Relaxed crystal structures

Nb7B6C3 (Cmmm), relaxed in PBE:
{"group": "Cmmm", "cell": {"a": 3.138, "b": 33.256, "c": 3.251}, "sites": [["Nb", "2a", 0, 0, 0], ["Nb", "4i", 0, 0.1305, 0], ["Nb", "4i", 0, 0.2905, 0], ["Nb", "4j", 0, 0.4331, 0.5], ["B", "4j", 0, 0.1816, 0.5], ["B", "4j", 0, 0.2366, 0.5], ["B", "4j", 0, 0.3474, 0.5], ["C", "2c", 0.5, 0, 0.5], ["C", "4i", 0, 0.0662, 0]]}

YNi2B2C (I4/mmm), relaxed in PBE:
{"group": "I4/mmm", "cell": {"a": 3.541, "c": 10.425}, "sites": [["Y", "2a", 0, 0, 0], ["Ni", "4d", 0, 0.5, 0.25], ["B", "4e", 0, 0, 0.3566], ["C", "2b", 0, 0, 0.5]]}

MgNi3C (Pm-3m), relaxed in PBE:
{"group": "Pm-3m", "cell": {"a": 3.819}, "sites": [["Mg", "1a", 0, 0, 0], ["C", "1b", 0.5, 0.5, 0.5], ["Ni", "3c", 0, 0.5, 0.5]]}

Cr2AlC (P63/mmc), relaxed in PBE:
{"group": "P6_3/mmc", "cell": {"a": 2.847, "c": 12.716}, "sites": [["Cr", "4f", "1/3", "2/3", 0.0844], ["Al", "2d", "1/3", "2/3", 0.75], ["C", "2a", 0, 0, 0]]}

LiMgNi6C2 (Fm-3m), relaxed in PBE:
{"group": "Fm-3m", "cell": {"a": 7.578}, "sites": [["Mg", "4a", 0, 0, 0], ["Li", "4b", 0.5, 0.5, 0.5], ["C", "8c", 0.25, 0.25, 0.25], ["Ni", "24d", 0, 0.25, 0.25]]}

CaMgNi6C2 (Fm-3m), relaxed in PBE:
{"group": "Fm-3m", "cell": {"a": 7.773}, "sites": [["Mg", "4a", 0, 0, 0], ["Ca", "4b", 0.5, 0.5, 0.5], ["C", "8c", 0.25, 0.25, 0.25], ["Ni", "24d", 0, 0.25, 0.25]]}

CaMgNi6C2 (P4/mmm), relaxed in PBE:
{"group": "P4/mmm", "cell": {"a": 3.872, "c": 7.816}, "sites": [["Ca", "1a", 0, 0, 0], ["Mg", "1b", 0, 0, 0.5], ["Ni", "1c", 0.5, 0.5, 0], ["Ni", "1d", 0.5, 0.5, 0.5], ["Ni", "4i", 0, 0.5, 0.2771], ["C", "2h", 0.5, 0.5, 0.2458]]}

LiNi3C (Pm-3m), relaxed in PBE:
{"group": "Pm-3m", "cell": {"a": 3.755}, "sites": [["Li", "1a", 0, 0, 0], ["C", "1b", 0.5, 0.5, 0.5], ["Ni", "3c", 0, 0.5, 0.5]]}

LiScNi6C2 (Fm-3m), relaxed in PBE:
{"group": "Fm-3m", "cell": {"a": 7.637}, "sites": [["Sc", "4a", 0, 0, 0], ["Li", "4b", 0.5, 0.5, 0.5], ["C", "8c", 0.25, 0.25, 0.25], ["Ni", "24d", 0, 0.25, 0.25]]}
